Relaxed structures: R-3m Ca2Pt3O8(0001) on R-3m RbHoO2(0001)

2 cells of Ca2Pt3O8(0001) on 6 of RbHoO2(0001), with [1-210] along [1-100]; the film is strained by −4.2% and −4.2% in the plane and +4.7% along its normal. The learned potential PET-MAD placed the film on the substrate, for up to three pairs of terminations. DFT then relaxed up to 6 Å on each side of the interface, with the rest of the substrate held and the rest of the film rigid, and the same atoms of each slab alone.

The interface (20 Ca, 18 Ho, 116 O, 30 Pt and 18 Rb atoms), relaxed in r2SCAN+rVV10:
202
Lattice="-5.1683 -2.9839 0 5.1683 -8.9517 0 0 0 60.48" pbc="T T F"
Rb 1.593 -9.029 7.318
Rb -0.129 -6.045 7.318
Rb -1.852 -3.061 7.318
O 3.378 -9.983 9.158
O 1.655 -6.999 9.158
O -0.068 -4.015 9.158
O 0.039 -9.92 9.266
O -1.683 -6.936 9.266
O -3.406 -3.952 9.266
Ho 3.45 -7.952 10.258
Ho 1.727 -4.968 10.258
Ho 0.005 -1.984 10.258
Ho 1.706 -10.948 10.404
Ho -0.016 -7.964 10.404
Ho -1.739 -4.98 10.404
O 5.129 -8.971 11.48
O 1.743 -8.936 11.532
O 0.02 -5.952 11.532
O 3.407 -5.987 11.48
O -1.703 -2.968 11.532
O 1.684 -3.003 11.48
Rb 0 -9.946 13.581
Rb -1.723 -6.962 13.581
Rb 1.723 -6.962 13.581
Rb -3.446 -3.978 13.581
Rb 0 -3.978 13.581
Rb -1.723 -0.995 13.581
O 0 -7.957 15.681
O 3.446 -7.957 15.681
O -1.723 -4.973 15.681
O 1.723 -4.973 15.681
O -3.445 -1.989 15.681
O 0 -1.989 15.681
Ho 1.723 -8.952 16.819
Ho 0 -5.968 16.819
Ho 3.445 -5.968 16.819
Ho -1.723 -2.984 16.819
Ho 1.723 -2.984 16.819
Ho 0 0 16.819
O 0 -9.946 17.956
O -1.723 -6.962 17.956
O 1.723 -6.962 17.956
O -3.446 -3.978 17.956
O 0 -3.978 17.956
O -1.723 -0.995 17.956
Rb 0 -7.957 20.056
Rb 3.446 -7.957 20.056
Rb -1.723 -4.973 20.056
Rb 1.723 -4.973 20.056
Rb -3.445 -1.989 20.056
Rb 0 -1.989 20.056
O 5.13 -8.895 22.143
O -3.423 -5.989 22.121
O -1.676 -2.924 22.108
O 1.738 -8.873 22.245
O 0.047 -5.965 22.222
O 3.422 -5.943 22.19
Ho -3.43 -3.943 23.206
Ho -0.013 -3.914 23.238
Ho 0.012 -9.927 23.313
Ho -1.715 -6.902 23.341
Ho 3.474 -9.925 23.354
Ho 1.744 -6.914 23.358
O -1.731 -4.891 24.293
O -3.426 -1.989 24.311
O 0.033 -1.986 24.309
O -0.128 -8.002 24.606
O 3.475 -7.747 24.58
O 1.909 -5.02 24.616
Ca -1.666 -8.765 26.151
Rb 1.91 -9.07 26.393
Rb -0.107 -4.413 26.418
Rb -3.753 -3.904 26.363
O 3.141 -9.87 28.539
O -1.894 -7.131 28.544
O -1.992 -4.38 28.464
O 0.944 -2.679 28.454
O 3.207 -7.217 28.568
O 0.739 -5.699 28.638
O 0.711 -8.628 28.734
O -4.469 -2.625 28.697
Ca -1.03 -2.644 29.343
Pt -1.011 -5.714 29.635
Pt 1.618 -4.189 29.632
Pt 1.54 -10.083 29.749
Pt 4.125 -8.57 29.7
Pt 1.571 -7.146 29.711
Pt -3.588 -4.183 29.666
O -2.721 -5.681 30.675
O 2.43 -8.607 30.779
O -0.112 -4.234 30.808
O -0.072 -10.282 30.926
O -0.083 -6.979 30.88
O 2.299 -5.616 30.852
O -2.816 -2.716 30.87
O -0.09 -1.089 30.854
Ca -1.008 -8.616 32.085
Ca -0.987 -2.68 32.279
Ca 0.729 -5.642 32.625
Ca -4.447 -2.663 32.659
O -0.222 -9.989 33.93
O -0.225 -7.272 33.925
O 2.615 -5.635 33.918
O -0.222 -4.021 33.93
O -2.553 -2.651 33.918
O -0.225 -1.305 33.925
O 2.442 -8.624 34.038
O -2.726 -5.64 34.038
Pt 0.719 -8.627 35.081
Pt -1.864 -7.132 35.081
Pt 3.3 -7.132 35.08
Pt -1.868 -4.148 35.08
Pt 0.719 -2.659 35.081
Pt -1.864 -1.164 35.081
O -1.005 -8.625 36.123
O -1.005 -2.657 36.123
O 1.668 -9.98 36.238
O 3.989 -8.623 36.243
O 1.654 -7.26 36.231
O -1.179 -5.639 36.243
O -3.514 -4.276 36.231
O 1.668 -4.013 36.238
Ca 0.717 -5.639 37.468
Ca -4.451 -2.655 37.468
Ca 2.44 -8.625 38.036
Ca -2.728 -5.641 38.036
O 1.497 -10.256 39.268
O 4.338 -8.619 39.262
O 1.501 -7.005 39.273
O -0.83 -5.635 39.262
O 1.497 -4.288 39.268
O -3.668 -4.021 39.273
O -1.003 -8.624 39.381
O -1.003 -2.656 39.381
Pt -0.141 -10.116 40.424
Pt -0.145 -7.132 40.423
Pt 2.442 -5.643 40.425
Pt -0.141 -4.148 40.424
Pt -2.727 -2.659 40.425
Pt -0.145 -1.164 40.423
O 0.718 -5.641 41.466
O -4.451 -2.657 41.466
O 0.543 -8.623 41.587
O -1.792 -7.26 41.574
O 3.391 -6.997 41.582
O -1.778 -4.013 41.582
O 0.543 -2.655 41.587
O -1.792 -1.292 41.574
Ca 2.44 -8.623 42.812
Ca -2.728 -5.639 42.812
Ca -1.005 -8.625 43.379
Ca -1.005 -2.657 43.379
O 3.223 -9.989 44.616
O 0.893 -8.619 44.605
O 3.22 -7.272 44.612
O -1.945 -7.005 44.616
O -1.948 -4.288 44.612
O 0.893 -2.651 44.605
O 0.72 -5.64 44.725
O -4.448 -2.656 44.725
Pt 1.578 -10.116 45.767
Pt 4.164 -8.627 45.768
Pt 1.581 -7.132 45.768
Pt -1.004 -5.643 45.768
Pt -3.587 -4.148 45.768
Pt 1.578 -4.148 45.767
O 2.44 -8.625 46.809
O -2.728 -5.641 46.809
O -0.069 -10.244 46.917
O -0.055 -6.997 46.925
O 2.266 -5.639 46.93
O -0.069 -4.276 46.917
O -2.902 -2.655 46.93
O -0.055 -1.029 46.925
Ca -1.014 -8.618 48.168
Ca -1.014 -2.651 48.168
Ca 0.706 -5.632 48.702
Ca -4.462 -2.648 48.702
O -0.229 -9.976 49.956
O 2.431 -8.614 50.04
O -0.229 -7.256 49.954
O -2.738 -5.63 50.04
O 2.579 -5.629 49.957
O -0.229 -4.008 49.956
O -2.589 -2.646 49.957
O -0.229 -1.288 49.954
Pt 0.711 -8.616 51.1
Pt -1.878 -7.12 51.1
Pt 3.29 -7.125 51.099
Pt -1.878 -4.141 51.099
Pt 0.711 -2.648 51.1
Pt -1.878 -1.152 51.1
O 1.653 -9.964 52.227
O -1.016 -8.615 52.167
O 3.984 -8.614 52.229
O 1.65 -7.262 52.223
O -1.184 -5.63 52.229
O -3.518 -4.279 52.223
O 1.653 -3.996 52.227
O -1.016 -2.647 52.167
Ca 0.705 -5.63 53.145
Ca -4.463 -2.646 53.145

The strained slab of R-3m Ca2Pt3O8(0001) alone (20 Ca, 80 O and 30 Pt atoms), relaxed in r2SCAN+rVV10:
130
Lattice="-5.1683 -2.9839 0 5.1683 -8.9517 0 0 0 40.32" pbc="T T F"
Ca -0.994 -8.627 7.381
O 3.094 -9.74 8.306
O -1.983 -4.388 8.286
O 0.998 -2.667 8.285
O 0.682 -11.53 8.475
O 0.784 -8.541 8.506
O -1.892 -7.072 8.484
O 3.21 -7.139 8.507
O 0.722 -5.633 8.512
Ca -1.044 -2.572 8.899
Pt -3.587 -4.137 9.436
Pt 1.546 -10.041 9.532
Pt 4.129 -8.549 9.532
Pt -1.019 -5.632 9.51
Pt 1.592 -4.124 9.51
Pt 1.558 -7.081 9.601
O -2.745 -5.596 10.524
O 2.427 -8.585 10.614
O -0.14 -4.14 10.594
O -2.812 -2.63 10.608
O -0.111 -1.071 10.608
O -0.092 -6.938 10.743
O 2.257 -5.58 10.743
O -0.053 -10.257 10.75
Ca -1.012 -8.6 11.927
Ca -1.019 -2.617 12.039
Ca 0.696 -5.594 12.48
Ca -4.454 -2.641 12.458
O -0.245 -9.951 13.738
O -0.248 -7.235 13.733
O 2.592 -5.598 13.727
O -0.245 -3.983 13.738
O -2.576 -2.614 13.727
O -0.248 -1.267 13.733
O 2.419 -8.587 13.846
O -2.749 -5.603 13.846
Pt 0.696 -8.589 14.89
Pt -1.887 -7.095 14.89
Pt 3.277 -7.094 14.889
Pt -1.891 -4.111 14.889
Pt 0.696 -2.622 14.89
Pt -1.887 -1.127 14.89
O -1.028 -8.587 15.931
O -1.028 -2.619 15.931
O 1.645 -9.943 16.047
O 1.631 -7.222 16.039
O -3.538 -4.239 16.039
O 1.645 -3.975 16.047
O 3.966 -8.586 16.052
O -1.203 -5.602 16.052
Ca 0.694 -5.601 17.277
Ca -4.474 -2.617 17.277
Ca 2.417 -8.588 17.844
Ca -2.751 -5.604 17.844
O 1.474 -10.219 19.077
O 4.315 -8.582 19.07
O 1.477 -6.967 19.081
O -0.853 -5.598 19.07
O 1.474 -4.251 19.077
O -3.691 -3.983 19.081
O -1.026 -8.587 19.19
O -1.026 -2.619 19.19
Pt -0.164 -10.078 20.233
Pt -0.168 -7.094 20.232
Pt 2.419 -5.605 20.233
Pt -0.164 -4.111 20.233
Pt -2.75 -2.622 20.233
Pt -0.168 -1.127 20.232
O 0.694 -5.603 21.275
O -4.474 -2.619 21.275
O 0.52 -8.586 21.395
O -1.815 -7.222 21.383
O 3.368 -6.959 21.39
O -1.801 -3.975 21.39
O 0.52 -2.618 21.395
O -1.815 -1.255 21.383
Ca 2.417 -8.585 22.62
Ca -2.751 -5.601 22.62
Ca -1.029 -8.588 23.188
Ca -1.029 -2.62 23.188
O 3.2 -9.951 24.425
O 0.87 -8.582 24.413
O 3.197 -7.235 24.42
O -1.968 -6.967 24.425
O -1.971 -4.251 24.42
O 0.87 -2.614 24.413
O 0.697 -5.603 24.533
O -4.472 -2.619 24.533
Pt 1.554 -10.078 25.576
Pt 4.141 -8.589 25.576
Pt 1.558 -7.095 25.576
Pt -1.027 -5.605 25.576
Pt -3.61 -4.111 25.576
Pt 1.554 -4.111 25.576
O 2.417 -8.587 26.618
O -2.751 -5.603 26.618
O -0.092 -10.206 26.726
O -0.078 -6.959 26.734
O 2.243 -5.602 26.739
O -0.092 -4.239 26.726
O -2.925 -2.618 26.739
O -0.078 -0.991 26.734
Ca -1.037 -8.581 27.976
Ca -1.037 -2.613 27.976
Ca 0.683 -5.595 28.51
Ca -4.485 -2.611 28.51
O -0.252 -9.939 29.764
O 2.408 -8.577 29.849
O -0.252 -7.219 29.762
O -2.761 -5.593 29.849
O 2.556 -5.592 29.765
O -0.252 -3.971 29.764
O -2.612 -2.608 29.765
O -0.252 -1.251 29.762
Pt 0.688 -8.578 30.909
Pt -1.901 -7.083 30.909
Pt 3.267 -7.087 30.908
Pt -1.901 -4.103 30.908
Pt 0.688 -2.61 30.909
Pt -1.901 -1.115 30.909
O 1.63 -9.926 32.036
O -1.039 -8.577 31.976
O 3.961 -8.577 32.037
O 1.627 -7.225 32.032
O -1.207 -5.593 32.037
O -3.542 -4.241 32.032
O 1.63 -3.959 32.036
O -1.039 -2.61 31.976
Ca 0.682 -5.593 32.953
Ca -4.486 -2.609 32.953
